Relaxed structures: I-42d ZnSiAs2(100) on Cmc21 Ca3Ti2O7(100)

1 cell of ZnSiAs2(100) on 2 of Ca3Ti2O7(100), with [010] along [010]; the film is strained by −0.3% and −3.4% in the plane and +1.8% along its normal. The learned potential PET-MAD placed the film on the substrate, for up to three pairs of terminations. DFT then relaxed up to 6 Å on each side of the interface, with the rest of the substrate held and the rest of the film rigid, and the same atoms of each slab alone.

The interface (32 As, 24 Ca, 56 O, 16 Si, 16 Ti and 16 Zn atoms), relaxed in r2SCAN+rVV10:
160
Lattice="5.3996 0 0 0 10.8714 0 0 0 56" pbc="T T F"
O 3.705 0.065 7.084
O 1.698 2.784 7.084
O 3.705 5.501 7.084
O 1.698 8.219 7.084
Ca 1.457 0.459 7.295
Ca 3.951 3.181 7.296
Ca 1.457 5.895 7.295
Ca 3.951 8.617 7.296
O 5.151 1.801 8.707
O 0.252 4.52 8.707
O 5.151 7.237 8.707
O 0.252 9.956 8.707
Ti 4.054 0.261 8.94
Ti 1.35 2.978 8.938
Ti 4.054 5.697 8.94
Ti 1.35 8.413 8.938
O 2.455 1.294 9.24
O 2.946 4.013 9.241
O 2.455 6.73 9.24
O 2.946 9.449 9.241
Ca 1.363 0.009 10.902
O 4.432 0.291 10.887
Ca 4.04 2.73 10.903
O 0.969 3.008 10.888
Ca 1.363 5.445 10.902
O 4.432 5.726 10.887
Ca 4.04 8.165 10.903
O 0.969 8.444 10.888
O 2.491 1.343 12.511
O 2.909 4.061 12.511
O 2.491 6.779 12.511
O 2.909 9.497 12.511
Ti 4.052 0.228 12.806
Ti 1.348 2.946 12.806
Ti 4.052 5.664 12.806
Ti 1.348 8.381 12.806
O 5.189 1.768 13.044
O 0.211 4.486 13.044
O 5.189 7.203 13.044
O 0.211 9.921 13.044
Ca 1.393 0.407 14.518
Ca 4.006 3.125 14.518
Ca 1.393 5.843 14.518
Ca 4.006 8.561 14.518
O 3.713 0.103 14.712
O 1.687 2.821 14.712
O 3.713 5.539 14.712
O 1.687 8.257 14.712
O 1.013 0.103 16.745
O 4.387 2.821 16.745
O 1.013 5.539 16.745
O 4.387 8.257 16.745
Ca 4.093 0.407 16.94
Ca 1.306 3.125 16.94
Ca 4.093 5.843 16.94
Ca 1.306 8.561 16.94
O 2.489 1.768 18.414
O 2.911 4.486 18.414
O 2.489 7.203 18.414
O 2.911 9.921 18.414
Ti 1.352 0.228 18.652
Ti 4.048 2.946 18.652
Ti 1.352 5.664 18.652
Ti 4.048 8.381 18.652
O 5.191 1.343 18.946
O 0.209 4.061 18.946
O 5.191 6.779 18.946
O 0.209 9.497 18.946
O 3.647 8.415 20.543
O 1.737 0.352 20.561
Ca 1.31 2.734 20.59
O 3.657 3.034 20.633
Ca 4.051 5.503 20.578
O 1.731 5.67 20.575
Ca 1.335 8.118 20.551
Ca 4.073 10.85 20.571
O 0.238 9.435 22.094
O 5.154 1.338 22.248
O 5.175 6.753 22.199
O 0.245 4.013 22.287
Ti 1.35 0.23 22.532
Ti 4.049 2.947 22.455
Ti 4.056 8.444 22.483
Ti 1.332 5.69 22.551
O 2.474 7.226 22.7
O 2.972 9.982 22.678
O 2.494 1.796 22.892
O 2.971 4.485 22.873
Ca 4.089 6.019 24.206
Ca 1.241 8.491 24.204
O 0.89 10.711 24.238
Ca 4.116 0.359 24.28
Ca 1.417 3.271 24.338
O 0.989 5.672 24.385
O 4.352 8.292 24.353
O 4.604 2.735 24.603
As 4.086 3.713 26.087
As 2.012 0.961 26.323
Zn 0.463 4.716 27.528
Si 3.377 2.181 27.741
Zn 4.248 8.813 27.674
Si 0.608 10.502 27.656
As 4.929 6.634 28.846
As 2.256 3.887 28.915
As 2.185 9.29 28.911
As 4.937 1.14 29.096
Si 3.56 5.288 30.282
Si 0.951 7.876 30.309
Zn 0.894 2.571 30.44
Zn 3.548 10.612 30.445
As 2.241 6.56 31.708
As 4.829 3.923 31.763
As 5.026 9.23 31.762
As 2.219 1.146 31.875
Si 3.574 2.504 33.198
Zn 0.875 5.226 33.197
Zn 3.575 7.926 33.197
Si 0.875 10.648 33.197
As 4.923 1.139 34.54
As 2.281 3.859 34.62
As 2.167 9.292 34.619
As 4.925 6.576 34.699
Zn 0.875 2.49 36.043
Si 3.575 5.212 36.044
Si 0.874 7.94 36.044
Zn 3.574 10.662 36.043
As 2.224 6.575 37.386
As 2.225 1.14 37.545
As 4.867 3.857 37.465
As 4.981 9.295 37.466
Si 3.574 2.504 38.89
Zn 0.875 5.226 38.889
Zn 3.575 7.926 38.889
Si 0.875 10.648 38.89
As 4.923 1.139 40.232
As 2.281 3.859 40.312
As 2.167 9.292 40.312
As 4.925 6.576 40.391
Zn 0.875 2.49 41.735
Si 3.575 5.212 41.736
Si 0.874 7.94 41.736
Zn 3.574 10.662 41.736
As 2.224 6.575 43.078
As 2.225 1.14 43.237
As 4.867 3.857 43.158
As 4.981 9.295 43.158
Zn 0.954 5.167 44.493
Si 3.535 2.484 44.632
Zn 3.521 7.991 44.584
Si 0.854 10.696 44.6
As 5.048 6.59 45.828
As 2.062 9.316 46.046
As 4.926 1.181 46.054
As 2.324 3.927 46.057
Zn 0.214 3.372 47.141
Si 3.951 5.159 47.285
Zn 3.916 10.153 47.269
Si 0.924 7.742 47.417
As 2.788 6.734 48.771
As 4.62 8.534 48.927

The strained slab of I-42d ZnSiAs2(100) alone (32 As, 16 Si and 16 Zn atoms), relaxed in r2SCAN+rVV10:
64
Lattice="5.3996 0 0 0 10.8714 0 0 0 36" pbc="T T F"
As 5.224 3.071 6.557
As 1.65 1.306 6.732
Si 3.523 2.305 8.088
Zn 0.499 4.705 8.204
Si 0.505 10.579 8.2
Zn 4.229 8.818 8.318
As 2.373 3.889 9.416
As 4.92 6.629 9.386
As 2.14 9.365 9.421
As 4.785 1.128 9.661
Si 3.593 5.277 10.843
Si 0.945 7.896 10.812
Zn 0.896 2.569 10.859
Zn 3.48 10.585 11.038
As 2.236 6.574 12.217
As 4.871 3.906 12.293
As 5.023 9.226 12.294
As 2.177 1.176 12.402
Si 3.567 2.512 13.724
Zn 0.868 5.234 13.723
Zn 3.568 7.933 13.723
Si 0.868 10.656 13.723
As 4.917 1.146 15.066
As 2.275 3.866 15.146
As 2.161 9.3 15.145
As 4.918 6.584 15.225
Zn 0.869 2.497 16.569
Si 3.568 5.22 16.57
Si 0.868 7.948 16.57
Zn 3.567 10.67 16.569
As 2.217 6.582 17.912
As 4.861 3.864 17.991
As 4.974 9.302 17.992
As 2.219 1.148 18.071
Si 3.567 2.512 19.416
Zn 0.868 5.234 19.415
Zn 3.568 7.933 19.415
Si 0.868 10.656 19.416
As 4.917 1.146 20.758
As 2.275 3.866 20.838
As 2.161 9.3 20.837
As 4.918 6.584 20.917
Zn 0.869 2.497 22.261
Si 3.568 5.22 22.262
Si 0.868 7.948 22.262
Zn 3.567 10.67 22.262
As 2.217 6.582 23.604
As 4.861 3.864 23.683
As 4.974 9.302 23.684
As 2.219 1.148 23.763
Zn 0.947 5.175 25.019
Zn 3.515 7.999 25.11
Si 0.847 10.704 25.126
Si 3.529 2.491 25.158
As 5.041 6.597 26.354
As 4.92 1.188 26.579
As 2.317 3.935 26.583
As 2.056 9.323 26.572
Zn 0.208 3.38 27.667
Si 3.945 5.167 27.811
Zn 3.909 10.161 27.795
Si 0.918 7.75 27.943
As 2.781 6.742 29.297
As 4.613 8.541 29.452
